Triclinic SrCaIn2Al2Te5Se3 from first principles

SrCaIn2Al2Te5Se3 was modelled from BaInAlTe4 (P4/nbm; itself a constructed crystal) by replacing 50% of the Ba by Sr in an ordered pattern, then replacing Ba by Ca, then replacing 37.5% of the Te by Se in an ordered pattern.

We optimised the atoms and lattice with plane-wave HSE06 in VASP. For comparison we relaxed it with r2SCAN (VASP).

Computing times, on virtual CPUs of a shared Intel Xeon server
Method | k-points | One run
HSE06 (VASP) | 2×2×2 | 5.2 min on 12 CPUs
r2SCAN (VASP) | 4×4×4 | 2.9 min on 8 CPUs
M06-SX (VASP) | 2×2×2 | 3.5 min on 8 CPUs
One run is the wall time to compute the 14-atom cell from scratch, at fixed geometry with those k-points, plus any analysis of its bands, orbitals and charges, which differs between methods. Semilocal runs correct the energies, forces and stresses of HSE06 (VASP) for a coarse k-mesh, and a single run's time leaves them out.

Spin-orbit coupling is left out of the properties listed below, though the crystal holds Te. The HSE06 k-mesh is coarse, which can put its gap about 0.1 eV off.

Property | Method and value
Band gap (eV) | HSE06 gives 1.64, r2SCAN gives 1.25
Formation energy (eV/atom) | HSE06 gives −1.033, r2SCAN gives −1.057
Volume per atom (Å³) | HSE06 gives 32.27, r2SCAN gives 32.49

In HSE06 the gap is indirect; the conduction edge is mainly In s and Te p. PBEsol in the program VASP disagrees on the band gap, giving 0.67 eV. Local-orbital LDA in the program SIESTA disagrees on the band gap, giving 0.80 eV.

At 0 K, the machine-learned potential PET-MAD-S 1.6+D3(BJ) finds no imaginary vibration in a supercell of 28 atoms. Its HSE06 energy of mixing from SrCaIn2Al2Te8 and SrCaIn2Al2Se8 in the P422 structure is +16 meV/atom.

Triclinic, P1 (No. 1), with a = 6.844 Å, b = 8.039 Å, c = 8.212 Å, α = 90.5°, β = 90.2°, γ = 90.1°
Al (0.999, 0.004, 0.503), (0.003, 0.508, 0.001)
In (0.507, 0.008, 0.504), (0.499, 0.517, 0.998)
Se (0.779, 0.664, 0.832), (0.225, 0.677, 0.157), (0.781, 0.169, 0.668)
Te (0.236, 0.814, 0.671), (0.769, 0.812, 0.327), (0.765, 0.329, 0.181), (0.232, 0.192, 0.328), (0.234, 0.323, 0.818)
Sr (0.996, 0.990, 0.994)
Ca (0.974, 0.492, 0.520)